Relaxed structures: amorphous SiO2/HfO2 with an oxide layer of 50% Ac and 50% Sm

Each slab has the added oxide between SiO2 below and HfO2 above. Learned potentials melted, quenched and relaxed it. DFT then relaxed only its middle, for up to 12 steps.

A slab (Ac4Hf24O108Si24Sm4), relaxed in r2SCAN:
164
Lattice="10.5 0 0 0 10.5 0 0 0 30" pbc="T T F"
O 5.676 0.878 5.443
O 5.989 3.707 5.575
O 4.788 8.552 5.658
O 7.83 5.786 5.85
O 5.156 6.067 6.205
Si 5.959 2.256 6.325
O -0.001 6.681 6.297
O 2.629 6.923 6.337
Si 5.198 10.013 6.262
Si 6.423 5.077 6.351
Si 4.192 7.309 6.565
O 2.158 2.069 6.719
O 1.403 4.589 6.714
Si 8.938 6.659 6.705
O 8.448 8.192 6.698
O 8.978 0.225 6.933
O 7.445 2.252 6.948
O 3.774 10.405 6.931
Si 1.363 6.176 7.037
O 10.113 2.678 7.241
O 6.44 9.789 7.283
O 4.737 2.256 7.425
Si 1.163 3.161 7.401
Si 3.377 1.341 7.515
Si 8.837 1.728 7.545
Si 8.029 9.513 7.491
O 6.666 4.734 7.945
O 8.926 6.031 8.215
O 4.245 7.67 8.162
O 1.363 6.406 8.665
O 6.693 7.176 8.786
Si 7.486 5.762 8.899
O 2.813 1.052 9.012
O 1.645 3.34 8.956
O 8.263 9.516 9.101
O 8.643 1.626 9.153
Si 5.213 7.354 9.403
Si 2.303 2.247 10.021
Si 8.507 0.307 10.068
Si 0.827 6.459 10.21
O 5.546 8.673 10.326
O 7.524 5.301 10.404
O 4.558 6.287 10.431
O 0.416 8.024 10.353
O 9.88 10.345 10.821
O 3.63 2.614 10.911
O 10.015 5.717 10.861
O 7.155 0.217 10.972
O 1.048 1.89 10.962
O 2.059 5.982 11.19
O 8.265 8.405 11.296
Si 9.879 8.795 11.324
Si 6.761 9.142 11.296
Si 8.565 5.546 11.632
O 6.273 2.8 11.829
Si 3.628 6 11.752
O 9.013 1.72 12.196
Si 4.644 3.006 12.166
Si 0.182 1.835 12.331
O 8.511 4.099 12.367
O 4.191 4.591 12.412
Si 7.728 2.699 12.621
O 7.929 6.452 12.795
O 10.357 8.551 12.83
O 6.242 9.046 12.795
O 3.535 6.989 13.022
O 0.51 3.223 13.094
O 0.847 0.652 13.206
O 4.406 2.193 13.531
O 10.203 5.74 13.816
Sm 1.414 7.287 13.868
Ac 4.56 10.22 14.058
O 7.497 2.675 14.213
Si 0.401 4.337 14.236
Ac 8.248 8.647 14.312
O 1.875 4.901 14.59
Sm 8.001 5.054 14.594
Si 1.034 0.119 14.74
O 2.197 9.448 14.723
O 5.738 4.875 15.035
O 6.713 10.33 15.147
Hf 3.79 4.896 15.187
O 10.092 10.18 15.309
O 10.019 3.864 15.53
O 1.556 1.371 15.651
O 7.781 6.855 15.81
Sm 5.922 2.646 15.939
O 1.2 7.445 16.125
O 4.68 8.823 16.216
O 3.645 3.379 16.39
O 3.725 6.383 16.422
O 4.506 0.916 16.486
Hf 2.843 8.346 16.848
Ac 9.687 1.582 16.924
Hf 6.138 10.147 17.088
Sm 6.03 6.43 17.193
O 7.275 1.425 17.3
Hf 2.769 1.645 17.307
Ac 0.467 5.484 17.44
O 6.52 4.2 17.546
O 2.012 10.115 17.67
O 6.768 8.468 18.011
O 1.254 2.854 18.1
O 9.646 10.098 18.481
O 8.936 4.983 18.556
O 2.479 7.825 18.794
O 2.374 5.185 18.867
O 5.409 10.385 18.915
Hf 0.742 9.02 19.044
Hf 7.507 3.43 19.145
O 10.421 7.229 19.303
O 3.278 1.847 19.387
O 9.091 2.139 19.366
O 4.957 6.878 19.396
Hf 6.08 8.543 19.946
O 6.23 2.241 20.003
Hf 2.066 3.523 19.956
Hf 3.256 6.372 20.17
Hf 9.098 0.418 20.282
Hf 9.014 6.039 20.31
O 7.603 7.323 20.348
Hf 4.83 0.993 20.392
O 0.49 4.427 20.737
O 0.396 9.932 20.728
O 7.44 9.971 20.729
O 3.726 4.482 20.754
O 7.644 4.543 20.762
O 4.295 9.501 20.833
O 2.247 0.619 22.397
O 5.747 0.623 22.398
O 9.24 0.624 22.398
O 2.248 5.869 22.396
O 5.746 5.872 22.396
O 9.239 5.873 22.397
O 2.252 3.344 22.588
O 5.752 3.346 22.594
O 9.251 3.348 22.594
O 2.252 8.594 22.589
O 5.753 8.597 22.594
O 9.25 8.598 22.594
Hf 0.502 4.46 22.88
Hf 4.002 4.461 22.881
Hf 7.5 4.463 22.883
Hf 0.502 9.71 22.881
Hf 4.003 9.711 22.882
Hf 7.5 9.713 22.885
Hf 2.252 1.874 23.98
Hf 5.752 1.875 23.983
Hf 9.251 1.877 23.983
Hf 2.252 7.123 23.979
Hf 5.752 7.124 23.982
Hf 9.251 7.127 23.982
O 0.498 5.831 24.348
O 0.498 0.581 24.35
O 4.002 0.581 24.353
O 7.497 0.584 24.358
O 0.504 3.022 24.407
O 3.999 3.022 24.407
O 7.503 3.026 24.409
O 4.001 5.83 24.352
O 7.496 5.833 24.355
O 0.504 8.272 24.406
O 4.001 8.272 24.408
O 7.503 8.275 24.41

A slab (Ac4Hf24O108Si24Sm4), relaxed in r2SCAN:
164
Lattice="10.5 0 0 0 10.5 0 0 0 29" pbc="T T F"
O 1.223 1.496 5.034
O 0.797 4.043 5.027
O 8.543 4.627 5.003
O 10.306 6.548 5.025
O 3.434 2.932 5.318
O 5.775 4.204 5.264
O 0.224 9.252 5.363
Si 10.056 5 5.507
Si 1.808 2.898 5.643
Si 1.114 0.074 5.815
Si 7.151 4.893 5.827
O 6.842 6.506 5.859
O 2.092 7.518 5.855
Si 0.482 7.724 5.907
O 2.669 10.062 5.868
Si 4.738 3.371 6.221
O 4.549 8.046 6.165
Si 3.081 8.616 6.503
Si 5.918 7.465 6.796
O 5.706 2.26 6.991
O 10.038 4.964 7.138
O 0.391 0.531 7.183
O 1.788 3.089 7.28
O 7.397 4.171 7.274
O 6.677 8.809 7.278
O 8.363 1.619 7.368
O 4.088 4.281 7.417
O 0.072 7.45 7.482
Si 7.131 2.637 7.758
Si 9.507 0.617 7.991
O 1.87 5.605 8.142
O 5.611 6.534 8.088
O 2.691 8.867 8.068
O 8.942 9.605 8.095
Si 2.647 4.184 8.153
Si 0.286 5.98 8.163
Si 7.537 9.067 8.623
O 2.697 0.903 9.324
O 6.898 2.67 9.348
O 4.648 9.654 9.346
Si 3.012 9.78 9.371
O 9.656 1.138 9.514
Si 6.439 6.401 9.453
O 3.152 3.554 9.58
O 10.126 5.873 9.621
O 7.429 7.734 9.591
O 7.526 5.249 9.688
O 7.091 10.197 9.701
O 1.019 2.734 10.248
Si 2.553 2.206 10.322
Si 5.646 10.262 10.442
Si 8.946 5.194 10.502
Si 10.078 2.215 10.607
O 5.224 1.301 10.718
O 5.356 6.388 10.66
O 2.408 9.219 10.72
O 9.237 3.609 10.753
Si 6.314 2.508 10.857
O 5.507 3.848 11.409
O 5.577 9.417 11.813
O 2.91 1.912 11.876
Si 5.063 5.331 11.87
O 8.763 5.875 11.935
O 7.346 2.123 11.979
O 10.089 1.578 12.094
Ac 7.554 8.034 12.396
O 3.662 5.266 12.63
Sm 3.251 10.093 12.573
O 9.195 9.56 12.753
O 6.101 5.987 13.014
Si 9.974 0.374 13.2
Ac 8.6 3.447 13.505
O 0.982 10.472 13.668
O 2.785 8.514 14.018
Ac 3.96 2.936 14.109
O 4.419 0.657 14.239
O 9.213 1.158 14.408
O 6.37 3.884 14.486
Sm 2.89 6.388 14.51
Si 6.249 5.485 14.601
O 10.133 4.497 15.068
O 7.524 6.305 15.208
Hf 1.248 9.181 15.225
O 0.887 7.229 15.308
O 2.216 4.408 15.438
O 4.925 5.88 15.41
O 6.779 0.677 16.031
Si 0.788 3.91 16.047
Hf 4.907 0.051 16.091
O 5.282 8.674 16.12
O 0.984 2.286 16.177
O 2.651 10.114 16.249
O 10.002 9.551 16.327
Hf 8.663 0.753 16.369
O 3.979 2.194 16.537
Sm 9.68 6.469 16.508
O 8.822 2.631 16.901
Sm 6.169 7.045 17.178
Hf 2.288 1.294 17.274
O 0.265 4.553 17.514
O 8.391 7.819 17.992
O 4.414 0.318 18.195
O 4.761 5.456 18.247
O 0.65 7.405 18.231
O 8.448 0.054 18.299
O 7.96 5.379 18.254
O 0.92 0.117 18.397
Hf 9.027 3.697 18.539
Hf 9.905 9.08 18.65
Ac 4.885 3.119 18.722
O 2.378 2.338 19.017
O 7.27 2.669 19.205
O 6.172 7.696 19.519
O 3.562 8.042 19.47
O 9.84 2.349 19.799
Hf 4.453 9.74 19.816
Hf 7.925 6.657 19.884
Hf 8.046 1.027 19.996
Hf 1.037 1.236 20.049
Hf 0.812 6.41 19.957
Hf 4.529 6.39 19.976
O 9.778 5.165 20.259
O 9.705 7.757 20.27
O 6.311 0.001 20.45
O 2.662 5.475 20.409
O 2.748 0.003 20.532
O 6.3 5.309 20.527
O 9.821 10.386 20.472
O 1.007 1.244 22.114
O 4.513 1.24 22.109
O 8.018 1.241 22.109
O 1.016 6.496 22.123
O 4.522 6.495 22.115
O 8.017 6.494 22.118
O 1.014 3.97 22.312
O 4.517 3.967 22.3
O 8.016 3.966 22.309
O 1.012 9.216 22.315
O 4.513 9.215 22.308
O 8.016 9.213 22.311
Hf 2.767 5.086 22.599
Hf 6.267 5.084 22.597
Hf 9.764 5.085 22.605
Hf 2.763 10.333 22.598
Hf 6.265 10.329 22.592
Hf 9.763 10.333 22.599
Hf 1.013 2.497 23.699
Hf 4.515 2.498 23.691
Hf 8.014 2.493 23.695
Hf 1.014 7.749 23.709
Hf 4.516 7.746 23.702
Hf 8.014 7.746 23.705
O 2.763 1.205 24.066
O 6.266 1.201 24.061
O 9.76 1.202 24.072
O 2.768 3.646 24.121
O 6.262 3.643 24.122
O 9.762 3.644 24.129
O 2.773 6.454 24.073
O 6.266 6.451 24.075
O 9.764 6.453 24.08
O 2.764 8.897 24.129
O 6.264 8.895 24.125
O 9.762 8.897 24.133

A slab (Ac4Hf24O108Si24Sm4), relaxed in r2SCAN:
164
Lattice="10.5 0 0 0 10.5 0 0 0 30" pbc="T T F"
O 4.267 8.167 5.423
O 5.078 5.465 5.477
O 4.216 2.88 5.551
O 3.462 0.288 5.666
O 1.594 2.156 5.945
O 9.48 2.924 5.863
O 6.843 3.628 5.916
Si 5.203 6.975 6.102
O 1.657 8.867 6.062
Si 3.172 1.799 6.222
Si 5.261 3.991 6.177
O 6.788 7.422 6.205
Si 3.259 9.254 6.173
O 10.28 0.239 6.298
O 8.656 5.58 6.386
O 9.494 8.159 6.434
Si 0.085 1.847 6.495
Si 8.335 3.964 6.49
Si 0.212 9.227 6.786
Si 8.275 7.118 6.866
O 4.516 6.729 7.542
O 3.715 9.208 7.744
O 3.427 1.845 7.833
O 4.916 3.97 7.789
O 0.013 2.103 8.096
O 8.313 3.641 8.071
O 0.502 9.185 8.404
O 8.092 7.309 8.487
Si 3.869 7.798 8.542
Si 4.4 2.756 8.762
Si 9.313 2.744 8.964
O 2.362 7.375 8.97
O 5.733 1.923 9.157
O 8.349 1.525 9.454
Si 1.2 8.323 9.563
Si 8.944 7.528 9.844
O 0.033 7.235 9.919
O 3.619 3.223 10.072
O 9.809 3.7 10.13
O 4.483 7.761 10.079
O 8.851 9.13 10.137
Si 6.899 1.54 10.188
O 1.699 9.419 10.657
O 6.74 0.032 10.821
O 8.307 6.66 11.06
Si 8.148 9.896 11.337
O 1.327 2.709 11.378
O 7.144 2.489 11.52
Si 2.951 2.668 11.472
Si 0.077 3.678 11.542
O 3.217 1.051 11.561
Si 3.875 7.621 11.631
O 2.312 7.036 11.801
O 0.49 5.162 11.904
Si 2.488 10.124 11.935
O 8.995 0.595 12.046
O 3.803 9.151 12.215
O 7.968 8.766 12.502
Si 8.347 2.022 12.56
O 9.518 3.121 12.649
Si 1.036 6.462 12.65
O 4.879 6.854 12.61
Si 8.529 7.162 12.601
O 3.472 3.575 12.659
O 10.163 7.413 12.856
O 1.599 10.238 13.247
Sm 5.141 4.73 13.631
O 7.593 6.488 13.681
O 7.769 1.752 14.015
O 1.485 6.069 14.131
Sm 6.134 8.559 14.051
O 5.311 2.635 14.375
O 5.606 0.141 14.745
Sm 10.238 9.66 14.732
Si 6.367 1.565 14.861
Ac 2.943 1.253 15.225
O 8.006 9.264 15.325
O 0.416 1.025 15.477
Si 1.454 6.642 15.659
O 1.324 8.26 15.684
O 5.149 5.001 15.769
O 2.151 3.399 15.946
O 5.34 8.115 16.005
O 2.952 6.362 16.248
O 6.921 1.685 16.395
O 0.389 5.88 16.602
Ac 10.318 2.857 16.893
Hf 3.547 4.36 16.974
Hf 3.524 8.217 17.112
Sm 6.654 9.865 17.123
O 3.456 10.167 17.073
O 4.302 2.464 17.294
Ac 6.843 6.265 17.296
Hf 6.219 2.7 18.049
O 7.903 3.902 17.958
O 0.909 1.406 18.335
O 7.769 8.373 18.258
O 5.206 4.576 18.435
O 4.984 7.944 18.46
O 2.398 4.698 18.592
O 8.926 6.154 18.6
O 2.261 7.69 18.606
Hf 0.443 6.222 18.666
O 8.585 1.004 18.812
O 5.874 0.925 18.981
O 10.482 4.253 19.295
Ac 3.19 0.956 19.402
O 10.431 8.029 19.529
Hf 8.563 4.43 19.939
Hf 10.426 1.029 20.038
Hf 8.504 7.921 20.043
O 6.688 3.14 20.147
O 6.628 6.268 20.071
Hf 7.43 0.806 20.381
Hf 5.314 4.636 20.428
Hf 5.292 7.948 20.39
O 1.304 10.111 20.385
Hf 1.88 4.203 20.488
Hf 1.787 8.199 20.501
O 6.671 9.341 20.501
O 1.306 6.165 20.605
O 1.288 2.371 20.703
O 3.855 3.204 20.702
O 3.776 9.263 20.752
O 9.055 2.508 20.873
O 4.097 6.228 20.918
O 9.078 9.931 20.855
O 9.06 6.119 20.985
O 2.519 0.948 22.511
O 7.769 0.945 22.511
O 2.519 4.446 22.513
O 7.767 4.447 22.513
O 2.519 7.947 22.51
O 7.769 7.943 22.51
O 5.047 0.947 22.712
O 10.299 0.944 22.711
O 5.047 4.449 22.711
O 10.297 4.441 22.712
O 5.048 7.947 22.709
O 10.298 7.944 22.709
Hf 3.937 2.698 22.995
Hf 9.186 2.692 22.997
Hf 3.936 6.198 22.996
Hf 9.187 6.193 22.995
Hf 3.936 9.696 22.996
Hf 9.187 9.695 22.995
Hf 1.275 0.942 24.099
Hf 6.522 0.945 24.098
Hf 1.273 4.441 24.098
Hf 6.521 4.447 24.099
Hf 1.272 7.943 24.097
Hf 6.524 7.945 24.097
O 0.129 2.692 24.523
O 2.57 2.694 24.469
O 5.376 2.699 24.524
O 7.817 2.694 24.468
O 0.13 6.193 24.52
O 2.571 6.197 24.469
O 5.379 6.199 24.523
O 7.821 6.198 24.47
O 0.129 9.693 24.522
O 2.57 9.694 24.469
O 5.378 9.695 24.523
O 7.819 9.698 24.467

A slab (Ac4Hf24O108Si24Sm4), relaxed in r2SCAN:
164
Lattice="10.5 0 0 0 10.5 0 0 0 30" pbc="T T F"
O 6.141 0.869 5.475
O 4.824 8.987 5.596
O 6.362 3.542 5.701
O 5.346 5.989 5.653
O 8.602 1.873 5.762
O 3.577 0.885 6.095
Si 7.016 2.098 6.102
Si 4.957 0.007 6.203
O 0.947 1.643 6.236
O 10.083 3.88 6.225
O 1.465 5.712 6.329
O 9.335 6.486 6.286
Si 5.143 7.518 6.263
Si 9.977 2.309 6.571
Si 5.979 4.816 6.631
O 6.708 7.78 6.743
Si 10.425 5.354 6.781
Si 2.174 0.802 6.916
O 1.809 9.721 6.887
O 3.753 7.246 7.126
Si 7.979 6.825 7.161
O 7.331 5.355 7.35
Si 2.366 6.455 7.48
O 6.782 2.084 7.714
O 5.356 10.391 7.8
O 5.014 4.557 7.912
O 1.222 7.476 8.025
O 9.706 1.882 8.117
Si 1.21 9.049 8.235
O 10.347 5.186 8.396
O 2.41 1.189 8.512
O 8.545 7.534 8.481
O 10.334 9.829 8.51
Si 6.513 0.741 8.571
O 2.702 5.34 8.607
O 7.905 10.429 8.59
Si 9.359 0.531 8.951
Si 4.13 4.897 9.228
O 2.095 9.4 9.575
Si 2.44 0.448 9.956
Si 10.266 4.983 9.995
O 4.713 6.188 10.046
Si 8.526 7.207 10.047
O 6.164 1.177 10.05
O 3.956 3.688 10.278
O 8.794 5.668 10.342
O 9.404 1.007 10.493
O 10.364 3.479 10.546
O 3.812 0.452 10.774
O 0.814 5.93 10.756
O 1.411 1.267 10.869
O 8.473 8.359 11.047
Si 0.01 1.985 11.182
Si 5.224 0.966 11.325
Si 4.467 6.517 11.635
Si 4.146 3.607 11.925
O 2.91 6.819 12.038
O 5.28 7.845 11.989
O 5.224 2.374 12.132
Si 1.304 6.482 12.22
O 5.867 10.401 12.344
O 4.795 5.081 12.386
O 0.537 7.824 12.666
O 10.313 2.071 12.784
O 2.901 3.39 12.837
O 7.355 6.336 12.788
Si 5.431 8.997 13.146
Sm 8.747 8.066 13.329
O 1.15 5.413 13.406
O 9.119 10.359 13.675
O 7.876 3.843 13.783
O 4.075 9.226 13.917
Si 10.3 0.88 14.025
Si 7.372 5.366 14.062
O 6.672 8.809 14.159
O 1.267 0.358 14.323
Sm 10.156 4.025 14.408
Sm 1.976 8.691 14.437
Ac 6.931 1.331 14.539
Sm 3.236 4.851 14.655
O 8.787 6.073 14.776
O 9.792 1.882 15.22
O 6.177 5.535 15.188
O 3.127 6.959 15.591
O 4.519 3.307 15.677
O 1.69 3.697 15.801
O 0.34 7.659 15.908
O 5.307 0.397 16.166
O 7.419 3.169 16.378
O 7.911 0.512 16.521
Ac 3.036 1.27 16.516
Ac 5.483 7.975 16.505
O 2.409 9.399 16.576
O 9.819 4.378 16.677
Hf 9.497 6.416 16.676
Hf 5.809 4.099 16.933
Hf 8.93 2.125 17.138
Hf 2.038 7.576 17.367
Hf 1.248 4.192 17.732
O 8.043 7.05 17.766
O 2.799 5.515 17.933
Hf 6.216 0.523 17.976
O 5.703 5.812 18.075
O 0.42 6.187 18.093
O 0.065 2.366 18.292
O 5.447 2.673 18.276
O 3.806 7.855 18.41
O 6.311 9.171 18.387
O 2.486 2.766 18.562
O 4.182 0.521 18.767
O 7.871 1.559 18.759
O 1.236 8.305 19.175
Hf 4.162 6.02 19.491
O 7.73 4.488 19.56
Hf 7.465 6.425 19.6
Hf 4.103 2.347 19.9
O 0.792 4.482 19.913
O 4.308 4.238 20.128
Hf 0.641 6.591 20.103
Hf 0.735 2.546 20.226
Hf 7.587 2.697 20.342
Ac 3.242 9.326 20.256
O 5.786 6.734 20.626
O 9.224 6.72 20.646
O 2.362 1.412 20.776
O 5.899 1.657 20.757
O 9.414 1.912 20.801
O 2.566 6.683 20.762
O 0.624 2.853 22.424
O 4.117 2.855 22.422
O 7.625 2.852 22.421
O 0.622 8.102 22.419
O 4.117 8.104 22.419
O 7.625 8.102 22.416
O 0.626 0.326 22.614
O 4.125 0.329 22.613
O 7.626 0.327 22.615
O 0.628 5.574 22.615
O 4.125 5.578 22.614
O 7.627 5.576 22.608
Hf 2.375 1.446 22.907
Hf 5.877 1.444 22.905
Hf 9.377 1.444 22.906
Hf 2.375 6.695 22.905
Hf 5.877 6.694 22.9
Hf 9.378 6.693 22.902
Hf 0.626 4.109 24.008
Hf 4.125 4.112 24.005
Hf 7.627 4.11 24.002
Hf 0.625 9.357 24.004
Hf 4.125 9.361 24.003
Hf 7.626 9.356 24.002
O 2.377 0.01 24.433
O 5.875 0.008 24.432
O 9.376 0.007 24.433
O 2.374 2.819 24.378
O 5.875 2.82 24.373
O 9.376 2.817 24.377
O 2.378 5.261 24.435
O 5.879 5.26 24.429
O 9.375 5.259 24.431
O 2.373 8.069 24.375
O 5.876 8.068 24.368
O 9.375 8.065 24.371

A slab (Ac4Hf24O108Si24Sm4), relaxed in r2SCAN:
164
Lattice="10.5 0 0 0 10.5 0 0 0 30" pbc="T T F"
O 1.266 4.502 5.439
O 0.423 7.21 5.547
O 9.204 5.132 5.616
O 2.024 1.841 5.764
O 6.231 4.824 5.803
O 1.295 9.807 5.832
O 7.524 7.031 5.872
Si 0.225 5.643 6.003
O 9.134 9.117 5.987
O 6.347 9.361 5.953
O 3.734 3.728 6.148
Si 7.704 5.474 6.21
Si 2.143 3.384 6.268
Si 0.193 8.676 6.272
Si 7.675 8.526 6.434
O 3.873 10.435 6.356
Si 2.305 0.413 6.498
Si 4.957 4.532 6.832
Si 5.14 9.681 7.029
O 4.251 5.845 7.47
O 0.579 5.734 7.597
O 1.551 3.405 7.809
O 7.866 5.01 7.759
O 4.654 8.32 7.768
O 0.396 8.59 7.864
O 5.615 3.677 8.049
O 2.048 0.667 8.081
O 7.579 8.41 8.059
O 5.914 10.472 8.23
O 7.849 2.363 8.498
Si 7.139 3.821 8.578
Si 4.088 7.032 8.558
Si 1.022 4.642 8.721
O 2.556 7.418 8.908
Si 7.001 9.549 9.054
Si 1.189 8.236 9.212
O 8.217 10.475 9.544
Si 2.165 0.578 9.735
O 10.246 4.688 9.732
O 2.264 4.812 9.807
Si 7.78 1.499 9.858
O 4.829 6.561 9.916
O 1.624 9.56 10.04
O 7.117 4.313 10.112
O 0.153 7.353 10.117
O 3.706 0.842 10.202
O 6.282 8.817 10.272
O 6.259 1.54 10.377
O 1.278 1.58 10.671
Si 10.209 5.946 10.797
O 8.839 2.1 10.864
Si 4.903 1.269 11.239
Si 2.222 4.838 11.437
O 8.731 5.975 11.425
Si 7.504 4.897 11.549
Si 4.869 6.429 11.519
O 0.886 5.653 11.894
Si 6.087 9.026 11.858
O 3.531 5.64 12.026
O 6.188 5.678 12.095
O 5.293 10.41 12.12
O 2.251 3.436 12.24
Si 1.247 2.076 12.271
O 4.975 7.855 12.287
O 4.755 2.342 12.385
Si 8.825 2.434 12.45
O 7.871 3.76 12.626
O 10.361 2.858 12.664
O 7.421 8.845 12.681
O 8.279 1.187 13.269
O 1.482 0.95 13.358
Ac 9.746 9.64 13.957
Sm 6.001 1.263 14.131
Sm 6.653 7.616 14.549
Ac 3.385 4.45 14.743
O 8.744 7.715 14.914
O 6.029 9.776 15.065
O 4.449 2.456 15.489
O 5.581 5.327 15.474
O 7.409 2.188 15.681
O 0.824 8.676 15.663
O 3.308 6.66 16.062
O 8.877 10.395 16.108
O 1.727 3.784 16.39
O 3.555 9.643 16.451
Ac 2.301 1.192 16.611
Si 8.54 1.408 16.57
O 9.927 2.213 16.748
O 6.565 7.689 16.828
Hf 2.225 8.221 16.902
Hf 5.013 6.419 17.079
Sm 5.906 3.029 17.232
Ac 9.265 7.931 17.268
Sm 5.547 9.725 17.347
Hf 0.309 3.736 17.796
O 4.489 1.441 18.034
O 7.665 1.447 17.996
O 9.195 4.924 17.966
O 4.888 4.863 18.244
O 1.141 6.966 18.163
O 1.453 9.753 18.188
O 4.372 7.738 18.479
O 1.27 2.066 18.74
O 8.397 9.771 19.232
O 8.24 6.922 19.273
O 1.285 4.502 19.506
O 5.997 2.983 19.635
O 4.9 9.946 19.585
O 9.275 3.056 19.847
Hf 8.352 1.24 19.912
Hf 8.499 4.986 19.918
Hf 4.742 1.375 20.04
Hf 1.334 6.596 20.081
Hf 1.251 9.849 20.141
Hf 4.854 4.565 20.25
Hf 4.581 8.246 20.437
O 10.471 8.274 20.373
Hf 1.517 2.773 20.525
O 3.475 3.068 20.496
O 2.531 8.324 20.496
Hf 8.339 8.362 20.596
O 3.311 5.934 20.746
O 2.777 0.715 20.784
O 10.226 0.703 20.79
O 6.608 5.393 20.764
O 6.644 0.854 20.865
O 10.054 5.78 20.859
O 6.454 8.071 20.992
O 1.331 4.427 22.43
O 4.834 4.418 22.434
O 8.33 4.422 22.431
O 1.326 9.673 22.43
O 4.832 9.669 22.436
O 8.322 9.672 22.434
O 1.331 1.697 22.632
O 4.831 1.694 22.639
O 8.329 1.697 22.634
O 1.329 6.949 22.616
O 4.828 6.943 22.624
O 8.326 6.947 22.62
Hf 3.079 0.583 22.926
Hf 6.58 0.58 22.927
Hf 10.078 0.583 22.92
Hf 3.076 5.83 22.914
Hf 6.578 5.828 22.914
Hf 10.077 5.832 22.908
Hf 1.331 3.169 24.016
Hf 4.832 3.165 24.021
Hf 8.332 3.168 24.018
Hf 1.327 8.413 24.01
Hf 4.829 8.411 24.014
Hf 8.327 8.411 24.013
O 10.082 2.017 24.447
O 3.078 4.456 24.386
O 6.583 4.455 24.389
O 10.08 4.458 24.382
O 3.075 7.261 24.44
O 6.577 7.259 24.441
O 10.079 7.262 24.436
O 3.074 9.701 24.388
O 6.576 9.699 24.394
O 10.074 9.702 24.385
O 3.08 2.017 24.453
O 6.582 2.015 24.455

A slab (Ac4Hf24O108Si24Sm4), relaxed in r2SCAN:
164
Lattice="10.5 0 0 0 10.5 0 0 0 30" pbc="T T F"
O 4.432 2.27 5.351
O 1.666 3.479 5.468
O 6.175 0.134 5.636
O 9.395 3.806 5.695
O 7.003 2.709 5.769
O 8.606 9.774 6.02
Si 5.783 1.675 6.078
Si 3.135 2.977 6.084
O 7.207 5.324 6.311
O 6.801 7.912 6.293
O 0.163 8.031 6.343
Si 0.353 3.848 6.419
Si 7.929 3.869 6.422
Si 7.053 9.508 6.463
O 0.58 0.2 6.577
O 3.737 4.37 6.649
O 2.503 6.864 6.796
Si 10.016 9.482 6.76
O 0.433 5.36 7.036
O 2.725 1.775 7.09
Si 6.63 6.561 7.198
Si 0.928 6.899 7.249
Si 3.577 5.791 7.395
O 5.041 6.431 7.487
Si 1.262 1.297 7.579
O 0.365 2.667 7.566
O 5.627 1.62 7.713
O 8.175 3.65 8.008
O 6.676 9.743 8.036
O 9.646 9.429 8.328
O 7.392 6.573 8.643
Si 6.426 0.661 8.77
O 2.892 5.455 8.826
O 0.65 7.372 8.804
O 1.536 0.612 9.008
O 7.923 1.244 9.033
Si 8.023 2.83 9.37
Si 10.271 8.504 9.518
O 5.494 0.366 10.041
O 6.701 3.135 10.227
Si 7.771 6.859 10.192
O 4.96 4.952 10.336
Si 3.505 5.717 10.325
O 9.036 7.876 10.342
O 9.285 3.097 10.354
Si 1.454 0.262 10.559
O 0.75 9.26 10.595
O 3.451 7.251 10.701
O 8.209 5.432 10.797
O 3.022 0.11 11.045
Si 4.511 0.782 11.244
Si 5.496 3.674 11.156
O 6.644 7.447 11.191
Si 9.331 4.429 11.349
O 0.253 5.149 11.297
O 4.494 2.391 11.359
O 0.674 1.188 11.545
O 2.765 4.821 11.467
O 7.287 0.947 12.417
Si 1.474 5.072 12.38
Sm 9.318 1.653 12.579
O 5.966 4.138 12.638
Ac 2.911 8.396 12.648
O 4.928 10.441 12.596
O 9.08 3.827 12.799
Si 6.422 7.567 12.809
O 1.438 6.484 13.159
O 4.937 7.477 13.302
O 7.104 8.973 13.329
Si 6.423 10.49 13.343
O 1.324 3.813 13.393
O 7.322 6.331 13.533
Si 6.563 4.899 13.937
O 0.862 9.368 14.147
O 3.517 2.594 14.384
Ac 9.911 7.298 14.443
Si 2.125 3.258 14.722
O 9.225 0.932 14.809
O 7.468 3.842 14.782
O 6.196 0.491 14.872
O 5.491 5.165 15.122
O 1.087 2.109 15.324
Hf 0.423 0.22 15.446
Sm 5.402 2.684 15.45
O 2.133 4.487 15.783
Sm 9.279 3.099 15.877
O 9.71 5.301 15.869
O 8.236 8.005 16.113
O 0.971 7.288 16.31
Ac 7.064 6.152 16.845
Ac 7.355 10.003 16.898
Hf 0.927 5.421 17.005
O 10.264 10.027 17.137
O 7.51 2.444 17.205
O 4.35 2.662 17.319
O 5.486 8.287 17.389
O 0.232 3.548 17.683
Sm 0.598 8.245 18.324
O 2.254 6.254 18.609
O 9.807 6.346 18.566
O 5.509 5.967 18.717
Hf 4.288 7.638 18.782
O 5.879 0.947 18.881
O 2.227 1.166 18.926
Hf 4.084 2.227 19.119
O 2.698 8.939 19.115
O 9.34 1.694 19.208
Hf 7.394 2.484 19.173
Hf 0.761 2.615 19.324
O 7.872 4.391 19.578
O 2.67 3.587 19.721
O 7.838 9.629 19.663
O 5.585 3.348 20.008
O 5.152 8.603 20.225
O 0.352 9.429 20.268
Hf 9.383 5.643 20.355
Hf 9.316 0.148 20.522
O 0.318 4.192 20.451
Hf 5.995 5.263 20.474
Hf 2.18 5.397 20.455
Hf 6.02 10.289 20.518
Hf 2.202 10.353 20.454
O 4.088 0.847 20.88
O 4.057 6.175 20.898
O 0.668 1.31 21.027
O 7.53 1.315 21.034
O 7.586 6.473 21.017
O 0.619 6.643 21.007
O 2.338 0.014 22.636
O 5.84 0.018 22.636
O 9.346 0.014 22.637
O 2.337 5.264 22.637
O 5.836 5.267 22.635
O 9.346 5.266 22.637
O 2.338 2.543 22.832
O 5.834 2.545 22.829
O 9.335 2.543 22.834
O 2.334 7.792 22.836
O 5.834 7.794 22.832
O 9.332 7.792 22.835
Hf 0.586 1.429 23.12
Hf 4.085 1.431 23.119
Hf 7.584 1.433 23.121
Hf 0.583 6.679 23.123
Hf 4.083 6.682 23.121
Hf 7.582 6.681 23.123
Hf 2.337 4.016 24.221
Hf 5.835 4.017 24.22
Hf 9.338 4.016 24.221
Hf 2.335 9.267 24.222
Hf 5.835 9.267 24.221
Hf 9.335 9.266 24.221
O 0.587 0.06 24.594
O 4.085 0.062 24.592
O 7.587 0.061 24.591
O 0.587 2.87 24.644
O 4.087 2.87 24.646
O 7.583 2.871 24.645
O 0.588 5.311 24.596
O 4.085 5.312 24.594
O 7.586 5.31 24.591
O 0.582 8.12 24.646
O 4.085 8.122 24.647
O 7.581 8.12 24.649
